Relaxed structures: Fm-3m Co2MnSi(110) on F-43m SiGe(110)

1 cell of Co2MnSi(110) on 1 of SiGe(110), with [1-10] along [1-10]; the film is strained by −0.8% and −0.8% in the plane and +0.8% along its normal. The learned potential PET-MAD placed the film on the substrate, for up to three pairs of terminations. DFT then relaxed up to 6 Å on each side of the interface, with the rest of the substrate held and the rest of the film rigid, and the same atoms of each slab alone.

The strained slab of Fm-3m Co2MnSi(110) alone (12 Co, 6 Mn and 6 Si atoms), relaxed in r2SCAN+rVV10:
24
Lattice="3.9106 0 0 0 5.5305 0 0 0 23.04" pbc="T T F"
Mn 3.493 4.231 6.498
Co 1.537 0.158 6.596
Co 1.537 2.774 6.596
Si 3.493 1.466 6.666
Si 1.537 4.231 8.516
Co 3.493 0.064 8.568
Mn 1.537 1.466 8.575
Co 3.493 2.868 8.568
Co 1.537 0.083 10.537
Si 3.493 1.466 10.531
Co 1.537 2.849 10.537
Mn 3.493 4.231 10.543
Co 3.493 0.083 12.513
Mn 1.537 1.466 12.513
Co 3.493 2.849 12.513
Si 1.537 4.231 12.513
Co 1.537 0.083 14.5
Si 3.493 1.466 14.5
Co 1.537 2.849 14.5
Mn 3.493 4.231 14.5
Co 3.493 0.083 16.487
Mn 1.537 1.466 16.487
Co 3.493 2.849 16.487
Si 1.537 4.231 16.487
